Relaxed structures: P63mc BeO(10-10) on Fd-3m ZnCr2O4(100)

6 cells of BeO(10-10) on 2 of ZnCr2O4(100), with [1-210] along [001]; the film is strained by +2.2% and −4.5% in the plane and +0.3% along its normal. The learned potential PET-MAD placed the film on the substrate, for up to three pairs of terminations. DFT then relaxed up to 6 Å on each side of the interface, with the rest of the substrate held and the rest of the film rigid, and the same atoms of each slab alone.

The interface (84 Be, 36 Cr, 156 O and 18 Zn atoms), relaxed in r2SCAN+rVV10:
294
Lattice="5.7941 5.8637 0 -5.9342 5.8637 0 0 0 50.4" pbc="T T F"
O -0.295 5.888 7.53
O 5.57 5.888 7.53
O 0.963 3.127 7.626
O 0.893 8.991 7.626
Cr 0.5 1.507 7.934
Cr 0.43 7.371 7.934
Zn 0.007 4.417 8.625
Zn -0.063 10.28 8.625
O -4.364 7.261 9.688
O 1.5 7.261 9.688
O -1.78 7.4 9.707
O 4.084 7.4 9.707
O -1.678 4.396 9.847
O 4.186 4.396 9.847
Cr 2.834 2.919 9.859
O -4.26 4.446 9.948
O 1.604 4.446 9.948
Cr -2.942 5.916 9.931
Cr 2.922 5.916 9.931
Cr 2.764 8.783 9.859
Zn -0.094 1.459 10.862
Zn -0.164 7.323 10.862
O -2.987 3.068 11.829
O 2.877 3.068 11.829
Cr -4.445 4.415 11.918
Cr -1.51 4.374 11.897
Cr 1.419 4.415 11.918
O -2.958 5.735 11.863
O 2.906 5.735 11.863
Cr -1.58 10.238 11.897
O -0.042 3.061 11.998
O -0.067 5.73 12.002
O -0.112 8.925 11.998
O -0.137 11.594 12.002
Zn -3.018 7.346 12.976
Zn 2.846 7.346 12.976
O -1.396 4.38 13.896
O 1.291 4.415 13.896
O -1.466 10.244 13.896
O 1.221 10.279 13.896
Cr 0 0 13.996
Cr -0.035 2.932 13.996
Cr -0.07 5.864 13.996
Cr -0.105 8.796 13.996
O -1.361 1.449 14.095
O 1.326 1.483 14.095
O -1.431 7.312 14.095
O 1.256 7.347 14.095
Zn -2.985 4.398 15.038
Zn 2.879 4.398 15.038
O -0.019 0.122 15.982
O -0.016 2.809 15.982
O -0.089 5.986 15.982
O -0.086 8.673 15.982
Cr -1.483 1.466 16.081
Cr 1.448 1.466 16.081
Cr -1.554 7.33 16.081
Cr 1.379 7.33 16.081
O -3.021 5.986 16.18
O 2.843 5.986 16.18
O -3.018 8.673 16.18
O 2.846 8.673 16.18
Zn -0.052 4.398 17.124
Zn -0.123 10.261 17.124
O -4.363 7.312 18.067
O -1.676 7.347 18.067
O 1.501 7.312 18.067
O 4.188 7.347 18.067
Cr -2.967 2.932 18.167
Cr 2.897 2.932 18.167
Cr -3.002 5.864 18.167
Cr 2.862 5.864 18.167
O -4.328 4.38 18.266
O -1.641 4.415 18.266
O 1.536 4.38 18.266
O 4.223 4.415 18.266
Zn -0.017 1.466 19.21
Zn -0.088 7.33 19.21
O -2.986 3.054 20.153
O 2.878 3.054 20.153
O -2.983 5.741 20.153
O 2.881 5.741 20.153
Cr -4.451 4.398 20.253
Cr -1.519 4.398 20.253
Cr 1.413 4.398 20.253
Cr 4.346 4.398 20.253
O -0.054 3.054 20.352
O -0.051 5.741 20.352
O -0.124 8.918 20.352
O -0.121 11.605 20.352
Zn -2.969 7.331 21.304
Zn 2.901 7.33 21.316
O -1.389 4.373 22.235
O 1.313 4.428 22.23
O -1.457 10.254 22.231
O 1.22 10.277 22.238
Cr -0.005 0.009 22.341
Cr -0.018 2.939 22.327
Cr -0.065 5.853 22.341
Cr -0.113 8.788 22.336
O 1.341 1.487 22.409
O -1.406 7.29 22.447
O 1.273 7.347 22.431
O -1.34 1.463 22.482
Zn -2.972 4.415 23.414
Zn 2.909 4.514 23.427
O 0.021 0.163 24.335
O 0.074 2.828 24.254
O -0.054 5.973 24.336
Cr -4.385 7.311 24.312
Cr 1.448 7.301 24.34
O -0.072 8.639 24.271
O -2.974 8.675 24.427
O -3.027 6.014 24.468
O 2.894 6.099 24.533
Cr -1.547 7.288 24.488
Cr -1.414 1.541 24.565
O 2.842 8.678 24.616
Zn 0.13 10.313 25.299
Zn 0.206 4.399 25.382
O -1.667 7.548 26.408
Cr -2.872 8.934 26.382
O -1.208 2.119 26.451
O 1.604 4.167 26.535
Cr -2.924 2.964 26.603
O 1.146 9.665 26.63
Be -0.315 2.05 27.946
Be -1.233 7.057 27.956
O 0.887 1.045 28.059
O -2.204 3.986 28.1
Be 1.628 4.124 28.139
O 4.718 4.97 28.092
O -0.152 5.932 28.05
O 1.902 7.922 28.087
Be 0.733 9.096 28.083
O 2.831 3.027 28.27
Be -3.254 5.105 28.374
Be 3.665 6.013 28.383
O 0.299 3.457 28.791
Be -0.758 4.652 28.775
Be -5.682 5.633 28.797
O -2.596 6.436 28.825
Be 1.123 6.566 28.774
Be -3.794 7.531 28.845
O -0.597 8.4 28.785
O 2.281 5.455 28.866
O 4.226 7.381 28.936
Be -1.746 9.522 28.883
O -4.545 4.501 28.988
Be 3.106 8.499 29.008
O 1.837 2.023 30.441
Be 0.68 3.139 30.393
O -1.122 4.956 30.406
Be -2.237 6.11 30.428
O 0.824 6.921 30.408
Be -0.311 8.047 30.394
Be -1.196 1.197 30.49
O 3.798 3.991 30.457
Be 2.627 5.098 30.458
O 5.714 5.94 30.459
O 2.741 8.876 30.497
Be 1.586 10.008 30.512
O -0.601 2.525 31.217
Be -1.73 3.663 31.224
O 1.32 4.462 31.189
O -3.549 5.464 31.22
Be 0.185 5.606 31.185
O 3.257 6.42 31.217
Be -4.71 6.583 31.212
O -1.623 7.412 31.185
Be 2.108 7.542 31.224
Be -2.782 8.534 31.202
O 0.29 9.35 31.222
Be -0.841 10.493 31.22
O 0.884 1.053 32.781
Be -0.255 2.181 32.775
O 2.815 3.008 32.781
O -2.083 3.985 32.781
Be 1.676 4.135 32.775
O 4.747 4.962 32.781
Be -3.222 5.113 32.775
O -0.152 5.939 32.781
Be 3.607 6.09 32.775
Be -1.291 7.067 32.775
O 1.779 7.894 32.781
Be 0.64 9.022 32.775
O 0.366 3.497 33.546
O 2.297 5.451 33.546
O -2.601 6.429 33.546
O 4.229 7.406 33.546
O -0.67 8.383 33.546
O 1.262 10.338 33.546
Be -0.773 4.624 33.552
Be 1.158 6.579 33.552
Be -3.74 7.556 33.552
Be 3.09 8.533 33.552
Be -1.809 9.51 33.552
Be 0.122 11.465 33.552
O 1.849 2.03 35.117
Be 0.711 3.158 35.111
O 3.781 3.985 35.117
O -1.118 4.962 35.117
Be 2.642 5.113 35.111
O 5.712 5.939 35.117
Be -2.257 6.09 35.111
O 0.814 6.917 35.117
Be 4.573 7.067 35.111
Be -0.325 8.044 35.111
O 2.745 8.871 35.117
Be 1.606 9.999 35.111
O -0.6 2.519 35.882
Be -1.739 3.647 35.888
O 1.332 4.474 35.882
O -3.567 5.451 35.882
Be 0.193 5.601 35.888
O 3.263 6.429 35.882
Be -4.706 6.579 35.888
O -1.635 7.406 35.882
Be 2.124 7.556 35.888
Be -2.775 8.533 35.888
O 0.296 9.361 35.882
Be -0.843 10.488 35.888
Be -0.255 2.181 37.448
Be 1.676 4.135 37.448
Be -3.222 5.113 37.448
Be 3.607 6.09 37.448
Be -1.291 7.067 37.448
Be 0.64 9.022 37.448
O 0.884 1.053 37.454
O 2.815 3.008 37.454
O -2.083 3.985 37.454
O 4.747 4.962 37.454
O -0.152 5.939 37.454
O 1.779 7.894 37.454
O 0.366 3.497 38.218
Be -0.773 4.624 38.225
O 2.297 5.451 38.218
O -2.601 6.429 38.218
Be 1.158 6.579 38.225
O 4.229 7.406 38.218
Be -3.74 7.556 38.225
O -0.67 8.383 38.218
Be 3.09 8.533 38.225
Be -1.809 9.51 38.225
O 1.262 10.338 38.218
Be 0.122 11.465 38.225
O 1.848 2.034 39.787
Be 0.701 3.166 39.792
O 3.779 3.988 39.787
O -1.119 4.965 39.787
Be 2.633 5.12 39.792
O 5.71 5.943 39.787
Be -2.266 6.098 39.792
O 0.812 6.92 39.787
Be 4.564 7.075 39.792
Be -0.334 8.052 39.792
O 2.743 8.875 39.787
Be 1.597 10.007 39.792
O -0.601 2.521 40.544
Be -1.734 3.642 40.511
O 1.331 4.476 40.544
O -3.568 5.453 40.544
Be 0.197 5.596 40.511
O 3.262 6.431 40.544
Be -4.701 6.574 40.511
O -1.637 7.408 40.544
Be 2.129 7.551 40.511
Be -2.77 8.528 40.511
O 0.295 9.362 40.544
Be -0.838 10.483 40.511
O 0.882 1.055 42.13
O 2.814 3.01 42.13
O -2.085 3.987 42.13
O 4.745 4.965 42.13
O -0.153 5.942 42.13
O 1.778 7.896 42.13
Be -0.266 2.19 42.208
Be 1.666 4.145 42.208
Be -3.233 5.122 42.208
Be 3.597 6.099 42.208
Be -1.301 7.076 42.208
Be 0.63 9.031 42.208
Be -0.689 4.54 42.621
Be 1.242 6.495 42.621
Be -3.656 7.472 42.621
Be 3.174 8.45 42.621
Be -1.725 9.427 42.621
Be 0.206 11.381 42.621
O 0.359 3.504 42.857
O 2.29 5.459 42.857
O -2.609 6.436 42.857
O 4.221 7.414 42.857
O -0.677 8.391 42.857
O 1.254 10.345 42.857

The slab of Fd-3m ZnCr2O4(100) alone (36 Cr, 72 O and 18 Zn atoms), relaxed in r2SCAN+rVV10:
126
Lattice="5.7941 5.8637 0 -5.9342 5.8637 0 0 0 33.6" pbc="T T F"
O -0.295 5.888 7.149
O 5.57 5.888 7.149
O 0.963 3.127 7.245
O 0.893 8.991 7.245
Cr 0.5 1.507 7.553
Cr 0.43 7.371 7.553
Zn 0.007 4.417 8.244
Zn -0.063 10.28 8.244
O -4.364 7.261 9.307
O 1.5 7.261 9.307
O -1.78 7.4 9.326
O 4.084 7.4 9.326
Cr 2.834 2.919 9.478
O -1.678 4.396 9.466
O 4.186 4.396 9.466
Cr -2.942 5.916 9.55
Cr 2.922 5.916 9.55
Cr 2.764 8.783 9.478
O -4.26 4.446 9.567
O 1.604 4.446 9.567
Zn -0.094 1.459 10.481
Zn -0.164 7.323 10.481
O -2.987 3.068 11.448
O 2.877 3.068 11.448
Cr -4.445 4.415 11.537
Cr -1.51 4.374 11.516
Cr 1.419 4.415 11.537
O -2.958 5.735 11.482
O 2.906 5.735 11.482
Cr -1.58 10.238 11.516
O -0.042 3.061 11.617
O -0.067 5.73 11.621
O -0.112 8.925 11.617
O -0.137 11.594 11.621
Zn -3.018 7.346 12.595
Zn 2.846 7.346 12.595
O -1.396 4.38 13.515
O 1.291 4.415 13.515
O -1.466 10.244 13.515
O 1.221 10.279 13.515
Cr 0 0 13.614
Cr -0.035 2.932 13.614
Cr -0.07 5.864 13.614
Cr -0.105 8.796 13.614
O -1.361 1.449 13.714
O 1.326 1.483 13.714
O -1.431 7.312 13.714
O 1.256 7.347 13.714
Zn -2.985 4.398 14.657
Zn 2.879 4.398 14.657
O -0.019 0.122 15.601
O -0.016 2.809 15.601
O -0.089 5.986 15.601
O -0.086 8.673 15.601
Cr -1.483 1.466 15.7
Cr 1.448 1.466 15.7
Cr -1.554 7.33 15.7
Cr 1.379 7.33 15.7
O -3.021 5.986 15.8
O 2.843 5.986 15.8
O -3.018 8.673 15.8
O 2.846 8.673 15.8
Zn -0.052 4.398 16.743
Zn -0.123 10.261 16.743
O -4.363 7.312 17.686
O -1.676 7.347 17.686
O 1.501 7.312 17.686
O 4.188 7.347 17.686
Cr -2.967 2.932 17.786
Cr 2.897 2.932 17.786
Cr -3.002 5.864 17.786
Cr 2.862 5.864 17.786
O -4.328 4.38 17.885
O -1.641 4.415 17.885
O 1.536 4.38 17.885
O 4.223 4.415 17.885
Zn -0.017 1.466 18.829
Zn -0.088 7.33 18.829
O -2.986 3.054 19.772
O 2.878 3.054 19.772
O -2.983 5.741 19.772
O 2.881 5.741 19.772
Cr -4.451 4.398 19.871
Cr -1.519 4.398 19.871
Cr 1.413 4.398 19.871
Cr 4.346 4.398 19.871
O -0.054 3.054 19.971
O -0.051 5.741 19.971
O -0.124 8.918 19.971
O -0.121 11.605 19.971
Zn -3.027 7.329 20.899
Zn 2.85 7.331 20.926
O -1.393 4.38 21.844
O -1.459 10.245 21.84
O 1.223 10.285 21.847
O 1.285 4.413 21.854
Cr -0.06 5.874 21.948
O 1.307 1.482 22.039
Cr -0.05 2.94 21.961
O -1.43 7.315 22.03
O 1.231 7.338 21.974
Cr -0.089 8.797 21.955
Cr -0.149 11.715 21.975
O -1.35 1.45 22.072
Zn 2.906 4.335 22.983
Zn -2.977 4.473 23.004
O -0.118 6.008 23.931
Cr -4.415 7.294 23.939
Cr -1.627 7.351 23.936
O -0.106 8.668 23.916
O -0.016 0.124 23.967
O 0.005 2.806 23.976
O -3.008 6.043 24.095
O 2.851 5.956 24.107
Cr 4.298 7.327 24.067
Cr 1.378 7.354 24.059
O -3.059 8.611 24.054
O 2.861 8.689 24.066
Zn 0.426 4.406 24.908
Zn -0.101 10.236 25.153
Cr 2.613 8.776 25.94
Cr 3.053 5.591 25.976
O 3.843 7.289 26.027
O 4.222 4.423 26.183
O 1.448 5.016 26.316
O 1.375 9.879 26.292

The strained slab of P63mc BeO(10-10) alone (84 Be and 84 O atoms), relaxed in r2SCAN+rVV10:
168
Lattice="5.7941 5.8637 0 -5.9342 5.8637 0 0 0 28" pbc="T T F"
O 0.872 1.067 6.629
O 2.804 3.022 6.629
O -2.095 3.999 6.629
O 4.735 4.977 6.629
O -0.163 5.954 6.629
O 1.768 7.908 6.629
Be -0.174 2.102 6.858
Be 1.757 4.056 6.858
Be -3.141 5.034 6.858
Be 3.689 6.011 6.858
Be -1.21 6.988 6.858
Be 0.721 8.943 6.858
Be -0.786 4.638 7.272
Be 1.145 6.592 7.272
Be -3.753 7.569 7.272
Be 3.077 8.547 7.272
Be -1.822 9.524 7.272
Be 0.11 11.479 7.272
O 0.363 3.502 7.355
O 2.294 5.457 7.355
O -2.604 6.434 7.355
O 4.225 7.412 7.355
O -0.673 8.389 7.355
O 1.258 10.344 7.355
O 1.845 2.037 8.949
O 3.776 3.992 8.949
O -1.122 4.969 8.949
O 5.708 5.946 8.949
O 0.809 6.924 8.949
O 2.741 8.878 8.949
Be 0.711 3.159 8.978
Be 2.642 5.113 8.978
Be -2.256 6.09 8.978
Be 4.574 7.068 8.977
Be -0.325 8.045 8.978
Be 1.606 9.999 8.977
O -0.604 2.526 9.708
Be -1.752 3.661 9.701
O 1.328 4.481 9.708
O -3.571 5.458 9.708
Be 0.179 5.615 9.701
O 3.259 6.435 9.708
Be -4.719 6.593 9.701
O -1.639 7.412 9.708
Be 2.11 7.57 9.701
Be -2.788 8.547 9.701
O 0.292 9.367 9.708
Be -0.857 10.502 9.701
O 0.88 1.059 11.282
Be -0.259 2.186 11.276
O 2.811 3.013 11.282
O -2.087 3.99 11.282
Be 1.672 4.141 11.276
O 4.742 4.968 11.282
Be -3.226 5.118 11.276
O -0.156 5.945 11.282
Be 3.603 6.095 11.276
Be -1.295 7.073 11.276
O 1.775 7.9 11.282
Be 0.636 9.027 11.276
O 0.362 3.502 12.046
O 2.293 5.457 12.046
O -2.605 6.434 12.046
O 4.225 7.411 12.046
O -0.674 8.389 12.046
O 1.258 10.343 12.046
Be -0.777 4.63 12.053
Be 1.154 6.584 12.053
Be -3.744 7.562 12.053
Be 3.086 8.539 12.053
Be -1.813 9.516 12.053
Be 0.118 11.471 12.053
O 1.845 2.036 13.618
Be 0.707 3.164 13.612
O 3.777 3.99 13.618
O -1.122 4.968 13.618
Be 2.638 5.118 13.612
O 5.708 5.945 13.618
Be -2.261 6.095 13.612
O 0.81 6.922 13.618
Be 4.569 7.073 13.612
Be -0.329 8.05 13.612
O 2.741 8.877 13.618
Be 1.602 10.005 13.612
O -0.604 2.525 14.383
Be -1.743 3.652 14.389
O 1.328 4.48 14.383
O -3.571 5.457 14.383
Be 0.188 5.607 14.389
O 3.259 6.434 14.383
Be -4.71 6.584 14.389
O -1.639 7.412 14.383
Be 2.12 7.561 14.389
Be -2.779 8.539 14.389
O 0.292 9.366 14.383
Be -0.847 10.493 14.389
Be -0.259 2.186 15.948
Be 1.672 4.141 15.948
Be -3.226 5.118 15.948
Be 3.603 6.095 15.948
Be -1.295 7.073 15.948
Be 0.636 9.027 15.948
O 0.88 1.059 15.954
O 2.811 3.013 15.954
O -2.087 3.99 15.954
O 4.742 4.968 15.954
O -0.156 5.945 15.954
O 1.775 7.9 15.954
O 0.362 3.502 16.719
Be -0.777 4.63 16.726
O 2.293 5.457 16.719
O -2.605 6.434 16.719
Be 1.154 6.584 16.726
O 4.225 7.411 16.719
Be -3.744 7.561 16.726
O -0.674 8.389 16.719
Be 3.086 8.539 16.726
Be -1.813 9.516 16.726
O 1.258 10.343 16.719
Be 0.118 11.471 16.726
O 1.844 2.039 18.288
Be 0.698 3.171 18.293
O 3.775 3.994 18.288
O -1.123 4.971 18.288
Be 2.629 5.126 18.293
O 5.707 5.948 18.288
Be -2.27 6.103 18.293
O 0.808 6.926 18.288
Be 4.56 7.081 18.293
Be -0.338 8.058 18.293
O 2.739 8.88 18.288
Be 1.593 10.012 18.293
O -0.605 2.527 19.044
Be -1.738 3.647 19.012
O 1.326 4.481 19.044
O -3.572 5.459 19.044
Be 0.193 5.602 19.012
O 3.258 6.436 19.044
Be -4.705 6.579 19.012
O -1.641 7.413 19.044
Be 2.125 7.556 19.012
Be -2.774 8.534 19.012
O 0.291 9.368 19.044
Be -0.843 10.488 19.012
O 0.878 1.061 20.63
O 2.81 3.015 20.63
O -2.089 3.993 20.63
O 4.741 4.97 20.63
O -0.157 5.947 20.63
O 1.774 7.902 20.63
Be -0.27 2.196 20.709
Be 1.662 4.15 20.709
Be -3.237 5.127 20.709
Be 3.593 6.105 20.709
Be -1.305 7.082 20.709
Be 0.626 9.037 20.709
Be -0.693 4.546 21.121
Be 1.238 6.501 21.121
Be -3.66 7.478 21.121
Be 3.17 8.455 21.121
Be -1.729 9.432 21.121
Be 0.202 11.387 21.121
O 0.355 3.51 21.358
O 2.286 5.465 21.358
O -2.613 6.442 21.358
O 4.217 7.419 21.358
O -0.681 8.396 21.358
O 1.25 10.351 21.358

The interface (84 Be, 36 Cr, 156 O and 18 Zn atoms), relaxed in r2SCAN+rVV10:
294
Lattice="5.7941 5.8637 0 -5.9342 5.8637 0 0 0 50.4" pbc="T T F"
O -5.548 5.992 7.568
O 0.316 5.992 7.568
Cr 1.266 1.533 8.038
O 2.293 2.94 7.964
Cr 1.196 7.397 8.038
O 2.223 8.803 7.964
Zn -0.014 4.917 9.044
Zn -0.084 10.781 9.044
Cr -2.966 3.001 9.773
Cr 2.898 3.001 9.773
O -1.773 7.393 9.898
O 4.091 7.393 9.898
O -1.65 4.498 10.001
O 4.214 4.498 10.001
O -4.408 7.282 9.976
O 1.456 7.282 9.976
O -4.283 4.51 10.128
O 1.581 4.509 10.128
Cr -2.975 5.997 10.214
Cr 2.889 5.997 10.214
Zn -0.134 1.479 11.055
Zn -0.204 7.343 11.055
O -2.967 3.095 11.938
O 2.897 3.095 11.938
Cr -4.437 4.387 12.095
Cr -1.519 4.372 12.095
Cr 1.427 4.387 12.095
O -2.961 5.741 12.093
O 2.903 5.741 12.093
Cr -1.589 10.236 12.095
O -0.046 3.069 12.187
O -0.075 5.723 12.185
O -0.116 8.932 12.187
O -0.145 11.586 12.185
Zn -3.019 7.41 13.136
Zn 2.845 7.41 13.136
O -1.396 4.38 14.078
O 1.291 4.415 14.078
O -1.466 10.244 14.078
O 1.221 10.279 14.078
Cr 0 0 14.178
Cr -0.035 2.932 14.178
Cr -0.07 5.864 14.178
Cr -0.105 8.796 14.178
O -1.361 1.449 14.277
O 1.326 1.483 14.277
O -1.431 7.312 14.277
O 1.256 7.347 14.277
Zn -2.985 4.398 15.22
Zn 2.879 4.398 15.22
O -0.019 0.122 16.164
O -0.016 2.809 16.164
O -0.089 5.986 16.164
O -0.086 8.673 16.164
Cr -1.483 1.466 16.263
Cr 1.448 1.466 16.263
Cr -1.554 7.33 16.263
Cr 1.379 7.33 16.263
O -3.021 5.986 16.363
O 2.843 5.986 16.363
O -3.018 8.673 16.363
O 2.846 8.673 16.363
Zn -0.052 4.398 17.306
Zn -0.123 10.261 17.306
O -4.363 7.312 18.249
O -1.676 7.347 18.249
O 1.501 7.312 18.249
O 4.188 7.347 18.249
Cr -2.967 2.932 18.349
Cr 2.897 2.932 18.349
Cr -3.002 5.864 18.349
Cr 2.862 5.864 18.349
O -4.328 4.38 18.448
O -1.641 4.415 18.448
O 1.536 4.38 18.448
O 4.223 4.415 18.448
Zn -0.017 1.466 19.392
Zn -0.088 7.33 19.392
O -2.986 3.054 20.335
O 2.878 3.054 20.335
O -2.983 5.741 20.335
O 2.881 5.741 20.335
Cr -4.451 4.398 20.434
Cr -1.519 4.398 20.434
Cr 1.413 4.398 20.434
Cr 4.346 4.398 20.434
O -0.054 3.054 20.534
O -0.051 5.741 20.534
O -0.124 8.918 20.534
O -0.121 11.605 20.534
Zn -3.08 7.328 21.467
Zn 2.807 7.328 21.478
O -1.402 4.398 22.421
O 1.28 4.427 22.41
O -1.47 10.259 22.405
O 1.239 10.272 22.417
Cr -0.044 2.949 22.508
Cr -5.905 5.836 22.528
Cr -0.055 5.868 22.508
O -1.409 7.325 22.511
Cr -0.107 8.823 22.506
O -1.332 1.424 22.552
O 1.286 1.492 22.613
O 1.238 7.367 22.639
Zn -3 4.472 23.632
Zn 2.869 4.55 23.578
Cr 4.274 7.273 24.442
Cr -1.637 7.367 24.381
O -0.093 2.858 24.475
O -0.141 6.066 24.537
O -3.048 6.155 24.527
O -0.163 8.738 24.454
O -0.01 0.094 24.573
Cr 1.404 1.524 24.624
O 2.783 6.143 24.6
O -3.049 8.721 24.552
Cr 1.367 7.445 24.652
O 2.958 8.647 24.662
Zn -0.55 4.44 25.497
Zn -0.241 10.177 25.797
O 1.41 2.038 26.52
O -2.177 4.487 26.489
O 3.898 4.518 26.534
O 1.35 8.249 26.478
Cr -2.879 8.742 26.469
Cr -2.641 2.719 26.663
Be 0.424 1.847 27.921
Be 4.037 5.565 27.91
O -0.835 2.851 27.986
Be -2.666 4.878 27.964
O 1.06 4.876 28.042
O 3.058 6.832 27.971
O -1.914 7.857 28.018
Be 1.062 8.635 27.992
O 0.033 9.797 28.042
O -3.805 5.873 28.155
Be -0.837 6.781 28.325
Be 2.072 3.897 28.546
O -0.341 0.474 28.669
O -3.254 3.352 28.674
Be -0.258 4.223 28.718
Be -5.113 5.24 28.734
Be 1.702 6.224 28.679
O -1.354 5.405 28.819
Be -3.245 7.144 28.846
O 0.53 7.328 28.815
Be -1.245 9.194 28.818
Be -2.054 2.178 28.857
O 1.605 2.467 28.929
O 3.493 4.393 28.945
Be -0.646 0.791 30.309
Be -3.638 3.755 30.325
O -1.794 1.928 30.398
O 0.098 3.907 30.381
O -4.784 4.872 30.374
Be -1.714 5.699 30.41
O 2.039 5.881 30.375
O -2.832 6.846 30.416
Be 0.238 7.672 30.411
O -0.913 8.789 30.388
Be 1.223 2.765 30.462
Be 3.195 4.776 30.468
O -2.341 4.382 31.133
Be 0.74 5.224 31.144
Be -4.153 6.178 31.15
O 1.545 8.313 31.136
O 0.628 1.44 31.154
Be -1.188 3.261 31.154
O 2.559 3.427 31.184
O 4.516 5.38 31.159
O -0.4 6.353 31.159
Be 2.675 7.171 31.152
Be -2.223 8.159 31.166
Be -0.278 10.107 31.152
Be 0.297 1.807 32.719
O -0.844 2.932 32.725
Be 2.228 3.761 32.719
Be -2.67 4.739 32.719
O 1.087 4.887 32.725
Be 4.16 5.716 32.719
O -3.811 5.864 32.725
Be -0.739 6.693 32.719
O 3.019 6.841 32.725
O -1.88 7.819 32.725
Be 1.193 8.648 32.719
O 0.052 9.773 32.725
O -0.326 0.489 33.49
Be -2.152 2.295 33.496
O 1.606 2.444 33.49
O -3.293 3.421 33.49
Be -0.221 4.25 33.496
O 3.537 4.398 33.49
Be -5.119 5.227 33.496
O -1.361 5.376 33.49
Be 1.711 6.205 33.496
Be -3.188 7.182 33.496
O 0.57 7.33 33.49
Be -1.256 9.136 33.496
Be -0.668 0.83 35.056
O -1.81 1.955 35.062
Be 1.263 2.784 35.056
Be -3.636 3.761 35.056
O 0.122 3.91 35.062
Be 3.194 4.739 35.056
O -4.777 4.887 35.062
Be -1.704 5.716 35.056
O 2.053 5.864 35.062
O -2.845 6.841 35.062
Be 0.227 7.671 35.056
O -0.914 8.796 35.062
O 0.64 1.466 35.826
Be -1.186 3.273 35.833
O 2.571 3.421 35.826
O -2.327 4.398 35.826
Be 0.745 5.227 35.833
O 4.503 5.376 35.826
Be -4.153 6.205 35.833
O -0.396 6.353 35.826
Be 2.676 7.182 35.833
Be -2.222 8.159 35.833
O 1.536 8.307 35.826
Be -0.291 10.114 35.833
Be 0.297 1.807 37.392
O -0.844 2.932 37.398
Be 2.228 3.761 37.392
Be -2.67 4.739 37.392
O 1.087 4.887 37.398
Be 4.16 5.716 37.392
O -3.811 5.864 37.398
Be -0.739 6.693 37.392
O 3.019 6.841 37.398
O -1.88 7.819 37.398
Be 1.193 8.648 37.392
O 0.052 9.773 37.398
O -0.326 0.489 38.163
Be -2.152 2.295 38.169
O 1.606 2.444 38.163
O -3.293 3.421 38.163
Be -0.221 4.25 38.169
O 3.537 4.398 38.163
Be -5.119 5.227 38.169
O -1.361 5.376 38.163
Be 1.711 6.205 38.169
Be -3.188 7.182 38.169
O 0.57 7.33 38.163
Be -1.256 9.136 38.169
Be -0.66 0.821 39.737
O -1.806 1.953 39.732
Be 1.271 2.775 39.737
Be -3.628 3.753 39.737
O 0.125 3.908 39.732
Be 3.202 4.73 39.737
O -4.773 4.885 39.732
Be -1.696 5.707 39.737
O 2.056 5.863 39.732
O -2.842 6.84 39.732
Be 0.235 7.662 39.737
O -0.911 8.794 39.732
O 0.642 1.465 40.488
Be -1.191 3.277 40.456
O 2.573 3.42 40.488
O -2.325 4.397 40.488
Be 0.74 5.232 40.456
O 4.505 5.375 40.488
Be -4.159 6.209 40.456
O -0.394 6.352 40.488
Be 2.671 7.186 40.456
Be -2.227 8.164 40.456
O 1.538 8.306 40.488
Be -0.296 10.118 40.456
O -0.842 2.931 42.074
O 1.09 4.886 42.074
O -3.809 5.863 42.074
O 3.021 6.84 42.074
O -1.877 7.817 42.074
O 0.054 9.772 42.074
Be 0.307 1.797 42.153
Be 2.238 3.751 42.153
Be -2.66 4.728 42.153
Be 4.169 5.706 42.153
Be -0.729 6.683 42.153
Be 1.202 8.638 42.153
Be -2.236 2.378 42.565
Be -0.305 4.333 42.565
Be -5.204 5.31 42.565
Be 1.626 6.288 42.565
Be -3.272 7.265 42.565
Be -1.341 9.219 42.565
O -0.318 0.482 42.802
O 1.614 2.436 42.802
O -3.285 3.414 42.802
O 3.545 4.391 42.802
O -1.354 5.368 42.802
O 0.578 7.323 42.802
